Relaxed structures from a DFT study of S substituting for Si at the (011) twin boundary in C54 TiSi2

They can include metastable forms and reference structures, such as a clean host or a free molecule. Learned potentials proposed many of the starting structures, and made any amorphous part.

A slab (1 S, 127 Si and 64 Ti atoms), relaxed in r2SCAN with the first 40 atoms held:
192
Lattice="9.5577 5.9227 0 -9.5577 5.9227 0 0 0 36.36" pbc="T T F"
Si 0.636 0.672 14.702
Si -5.349 3.63 14.705
Si -0.57 3.63 14.705
Si 4.209 3.63 14.705
Si -4.143 6.595 14.702
Si 0.636 6.595 14.702
Si 5.415 6.595 14.702
Si -0.57 9.553 14.705
Si -2.964 2.669 15.547
Si 1.815 2.669 15.547
Si -6.527 5.633 15.548
Si -1.748 5.633 15.548
Si 3.031 5.633 15.548
Si 7.81 5.633 15.548
Si -2.964 8.592 15.547
Si 1.815 8.592 15.547
Ti -0.604 1.732 16.701
Ti -4.108 4.691 16.7
Ti 0.671 4.692 16.7
Ti 5.45 4.691 16.7
Ti -5.383 7.656 16.701
Ti -0.604 7.655 16.701
Ti 4.175 7.655 16.701
Ti 0.671 10.614 16.7
Si -2.963 2.673 17.856
Si 1.816 2.673 17.856
Si -6.526 5.635 17.856
Si -1.747 5.635 17.856
Si 3.032 5.635 17.856
Si 7.811 5.635 17.856
Si -2.963 8.596 17.856
Si 1.816 8.596 17.856
Si 0.637 0.671 18.694
Si -5.348 3.632 18.695
Si -0.569 3.632 18.695
Si 4.21 3.632 18.695
Si -4.142 6.594 18.694
Si 0.637 6.594 18.694
Si 5.416 6.594 18.694
Si -0.569 9.555 18.695
Si -0.214 3.078 6.499
Si 4.566 3.077 6.499
Si -0.214 9 6.499
Si 4.566 9 6.499
Si -5.43 5.339 6.907
Si -0.651 5.34 6.906
Si 4.128 5.34 6.906
Si -0.651 11.262 6.907
Ti -2.951 4.286 7.747
Ti 1.828 4.286 7.747
Ti 6.607 4.286 7.747
Ti 1.828 10.209 7.747
Ti -1.768 1.413 7.801
Ti -6.546 7.336 7.801
Ti -1.768 7.336 7.801
Ti 3.011 7.336 7.801
Si -8.89 6.335 8.734
Si -4.111 6.335 8.734
Si 0.668 6.335 8.734
Si 5.447 6.335 8.734
Si -5.333 3.396 8.818
Si -0.554 3.397 8.818
Si 4.225 3.397 8.818
Si -0.554 9.319 8.818
Si -2.967 2.441 9.727
Si 1.812 2.441 9.727
Si -6.502 5.354 9.726
Si -1.723 5.354 9.726
Si 3.056 5.354 9.726
Si 7.834 5.354 9.726
Si -2.967 8.363 9.727
Si 1.812 8.363 9.727
Ti -0.564 1.477 10.703
Ti -4.131 4.471 10.728
Ti 0.648 4.471 10.728
Ti 5.426 4.471 10.728
Ti -5.343 7.4 10.704
Ti -0.564 7.4 10.704
Ti 4.215 7.4 10.704
Ti 0.648 10.394 10.728
Si -1.753 3.527 11.686
Si 3.026 3.527 11.686
Si -7.726 6.507 11.669
Si -2.947 6.507 11.669
Si 1.831 6.507 11.669
Si 6.61 6.507 11.669
Si -1.753 9.45 11.686
Si 3.026 9.45 11.686
Si 0.622 2.517 12.719
Si -5.333 5.48 12.723
Si -0.554 5.48 12.724
Si 4.224 5.48 12.723
Si -4.157 8.44 12.719
Si 0.621 8.44 12.719
Si 5.4 8.44 12.719
Si -0.554 11.403 12.723
Ti -1.749 1.593 13.671
Ti -2.965 4.553 13.672
Ti 1.814 4.553 13.672
Ti 6.593 4.554 13.672
Ti -6.528 7.516 13.67
Ti -1.749 7.516 13.671
Ti 3.03 7.516 13.67
Ti 1.814 10.476 13.672
Ti -1.746 1.596 19.73
Ti -2.967 4.555 19.727
Ti 1.812 4.556 19.728
Ti 6.591 4.557 19.726
Ti -6.524 7.519 19.732
Ti -1.745 7.517 19.729
Ti 3.034 7.518 19.729
Ti 1.812 10.478 19.728
Si 0.623 2.529 20.683
Si -5.335 5.484 20.678
Si -0.556 5.488 20.681
Si 4.225 5.489 20.682
Si 0.623 8.45 20.682
Si -4.154 8.453 20.683
Si 5.4 8.45 20.683
Si -0.557 11.413 20.682
Si -1.759 3.54 21.726
Si 3.022 3.546 21.728
Si -7.737 6.5 21.725
Si -2.961 6.491 21.718
Si 1.825 6.498 21.724
Si 6.599 6.501 21.724
Si -1.756 9.464 21.721
Si 3.023 9.462 21.728
Ti -0.565 1.496 22.677
Ti -4.156 4.452 22.679
Ti 0.623 4.463 22.682
Ti 5.401 4.467 22.686
Ti -5.347 7.417 22.669
Ti -0.564 7.42 22.678
Ti 4.217 7.419 22.684
Ti 0.631 10.384 22.677
Si -2.957 2.42 23.637
Si 1.82 2.426 23.636
Si -6.536 5.376 23.639
Si -1.762 5.38 23.64
Si 3.018 5.386 23.647
Si 7.8 5.382 23.631
Si -2.967 8.347 23.621
Si 1.829 8.34 23.641
Si 0.631 0.459 24.668
Si -5.331 3.434 24.695
Si -0.56 3.428 24.679
Si 4.211 3.435 24.682
Si -4.16 6.372 24.653
Si 0.637 6.381 24.668
Si 5.406 6.384 24.689
Si -0.543 9.359 24.675
Ti -1.756 1.412 25.632
Ti 6.599 4.333 25.631
Ti -6.54 7.336 25.632
Ti -1.743 7.336 25.588
Ti -2.956 4.36 25.673
Ti 1.832 4.351 25.672
Ti 3.046 7.328 25.651
Ti 1.835 10.267 25.656
Si -4.152 8.185 26.549
Si 0.636 2.311 26.625
Si 0.668 8.225 26.617
Si -0.598 11.232 26.618
Si -5.353 5.316 26.656
Si -0.59 5.341 26.65
Si 4.237 5.283 26.709
Si 5.444 8.225 26.67
Si 6.604 6.227 27.535
Si -7.751 6.269 27.526
Si -2.886 6.325 27.521
Si -1.674 9.202 27.54
Si -1.717 3.288 27.632
Si 1.857 6.27 27.551
Si 3.091 9.223 27.641
Si 3.055 3.31 27.658
Ti 0.612 4.297 28.528
Ti 0.604 10.198 28.527
Ti -0.574 1.251 28.622
Ti 5.585 4.045 28.557
Ti -4.096 4.383 28.61
Ti -5.418 7.148 28.618
Ti -0.524 7.207 28.642
Ti 4.22 7.162 28.659
Si -3.057 2.33 29.517
Si 1.692 2.37 29.508
Si 1.754 8.275 29.489
Si -3.009 7.444 29.644
Si 1.993 6.032 29.893
Si 6.703 6.002 29.874
Si -7.76 6.066 29.87
S -4.417 5.905 30.495

A slab (128 Si and 64 Ti atoms), relaxed in r2SCAN with the first 40 atoms held:
192
Lattice="9.5577 5.9227 0 -9.5577 5.9227 0 0 0 36.36" pbc="T T F"
Si 0.636 0.672 14.702
Si -5.349 3.63 14.705
Si -0.57 3.63 14.705
Si 4.209 3.63 14.705
Si -4.143 6.595 14.702
Si 0.636 6.595 14.702
Si 5.415 6.595 14.702
Si -0.57 9.553 14.705
Si -2.964 2.669 15.547
Si 1.815 2.669 15.547
Si -6.527 5.633 15.548
Si -1.748 5.633 15.548
Si 3.031 5.633 15.548
Si 7.81 5.633 15.548
Si -2.964 8.592 15.547
Si 1.815 8.592 15.547
Ti -0.604 1.732 16.701
Ti -4.108 4.691 16.7
Ti 0.671 4.692 16.7
Ti 5.45 4.691 16.7
Ti -5.383 7.656 16.701
Ti -0.604 7.655 16.701
Ti 4.175 7.655 16.701
Ti 0.671 10.614 16.7
Si -2.963 2.673 17.856
Si 1.816 2.673 17.856
Si -6.526 5.635 17.856
Si -1.747 5.635 17.856
Si 3.032 5.635 17.856
Si 7.811 5.635 17.856
Si -2.963 8.596 17.856
Si 1.816 8.596 17.856
Si 0.637 0.671 18.694
Si -5.348 3.632 18.695
Si -0.569 3.632 18.695
Si 4.21 3.632 18.695
Si -4.142 6.594 18.694
Si 0.637 6.594 18.694
Si 5.416 6.594 18.694
Si -0.569 9.555 18.695
Si -0.214 3.078 6.499
Si 4.565 3.078 6.499
Si -0.214 9 6.499
Si 4.566 9 6.499
Si -5.43 5.339 6.906
Si -0.651 5.34 6.906
Si 4.128 5.34 6.906
Si -0.651 11.263 6.906
Ti -2.95 4.286 7.746
Ti 1.829 4.286 7.747
Ti 6.608 4.286 7.747
Ti 1.829 10.208 7.747
Ti -1.768 1.413 7.801
Ti -6.546 7.336 7.801
Ti -1.767 7.336 7.801
Ti 3.011 7.336 7.801
Si -8.889 6.335 8.734
Si -4.11 6.335 8.734
Si 0.669 6.335 8.734
Si 5.447 6.335 8.734
Si -5.333 3.396 8.818
Si -0.554 3.397 8.818
Si 4.225 3.397 8.818
Si -0.554 9.319 8.818
Si -2.967 2.441 9.727
Si 1.812 2.44 9.727
Si -6.502 5.354 9.726
Si -1.723 5.354 9.726
Si 3.056 5.354 9.726
Si 7.835 5.354 9.726
Si -2.967 8.363 9.727
Si 1.812 8.363 9.727
Ti -0.564 1.477 10.703
Ti -4.131 4.471 10.728
Ti 0.648 4.471 10.729
Ti 5.427 4.471 10.728
Ti -5.343 7.4 10.703
Ti -0.564 7.4 10.704
Ti 4.215 7.4 10.704
Ti 0.648 10.393 10.728
Si -1.753 3.527 11.686
Si 3.026 3.527 11.686
Si -7.726 6.507 11.668
Si -2.947 6.507 11.668
Si 1.831 6.507 11.668
Si 6.61 6.507 11.669
Si -1.752 9.45 11.686
Si 3.026 9.45 11.686
Si 0.622 2.517 12.719
Si -5.333 5.48 12.723
Si -0.554 5.48 12.723
Si 4.225 5.48 12.723
Si -4.157 8.44 12.719
Si 0.622 8.44 12.719
Si 5.4 8.44 12.719
Si -0.554 11.403 12.723
Ti -1.749 1.593 13.671
Ti -2.965 4.553 13.672
Ti 1.814 4.554 13.672
Ti 6.593 4.554 13.672
Ti -6.528 7.516 13.671
Ti -1.749 7.516 13.671
Ti 3.03 7.516 13.671
Ti 1.814 10.476 13.672
Ti -1.745 1.595 19.73
Ti -2.966 4.556 19.728
Ti 1.812 4.556 19.728
Ti 6.591 4.557 19.726
Ti -6.523 7.519 19.733
Ti -1.745 7.517 19.729
Ti 3.034 7.518 19.73
Ti 1.812 10.478 19.728
Si 0.622 2.528 20.684
Si -5.335 5.484 20.679
Si -0.556 5.488 20.68
Si 4.223 5.487 20.68
Si 0.622 8.45 20.683
Si 5.401 8.449 20.681
Si -4.153 8.451 20.683
Si -0.557 11.412 20.683
Si -1.757 3.54 21.727
Si 3.019 3.545 21.729
Si -7.738 6.498 21.726
Si -2.96 6.492 21.718
Si 1.823 6.501 21.724
Si 6.599 6.501 21.723
Si -1.755 9.463 21.722
Si 3.022 9.46 21.727
Ti -0.565 1.492 22.675
Ti -4.155 4.45 22.678
Ti 0.624 4.464 22.683
Ti 5.403 4.464 22.683
Ti -5.347 7.418 22.669
Ti -0.563 7.421 22.681
Ti 4.216 7.417 22.679
Ti 0.631 10.38 22.678
Si -2.957 2.416 23.635
Si 1.813 2.425 23.636
Si -6.536 5.374 23.638
Si -1.761 5.381 23.64
Si 3.016 5.392 23.648
Si 7.801 5.379 23.632
Si -2.959 8.349 23.626
Si 1.829 8.335 23.643
Si -4.151 6.372 24.648
Si 0.632 0.448 24.665
Si -5.341 3.427 24.69
Si -0.565 3.428 24.675
Si 4.208 3.436 24.668
Si 0.628 6.384 24.677
Si 5.399 6.378 24.682
Si -0.54 9.357 24.686
Ti -1.761 1.411 25.637
Ti 6.604 4.341 25.632
Ti -6.541 7.336 25.63
Ti -1.737 7.332 25.609
Ti -2.959 4.35 25.661
Ti 1.821 4.357 25.667
Ti 3.031 7.326 25.665
Ti 1.831 10.265 25.659
Si -4.129 8.213 26.52
Si 0.634 2.316 26.596
Si -5.348 5.291 26.59
Si -0.586 11.225 26.624
Si -0.592 5.33 26.672
Si 4.232 5.29 26.699
Si 0.656 8.239 26.667
Si 5.425 8.217 26.66
Si 6.589 6.228 27.538
Si -2.951 6.327 27.513
Si -1.729 3.295 27.626
Si 3.051 3.336 27.64
Si -7.761 6.283 27.569
Si 1.823 6.251 27.561
Si -1.669 9.219 27.565
Si 3.062 9.222 27.655
Ti 5.576 4.059 28.535
Ti 0.618 4.234 28.543
Ti -5.4 7.198 28.471
Ti -0.612 1.272 28.574
Ti -4.12 4.343 28.579
Ti 4.181 7.155 28.642
Ti 0.603 10.261 28.597
Ti -0.597 7.185 28.674
Si 1.75 2.195 29.415
Si -3.085 2.275 29.468
Si 1.69 8.258 29.474
Si -3.154 7.16 29.744
Si -7.179 5.871 29.898
Si 1.966 6.016 29.902
Si 6.85 5.954 29.861
Si -4.874 5.665 30.622
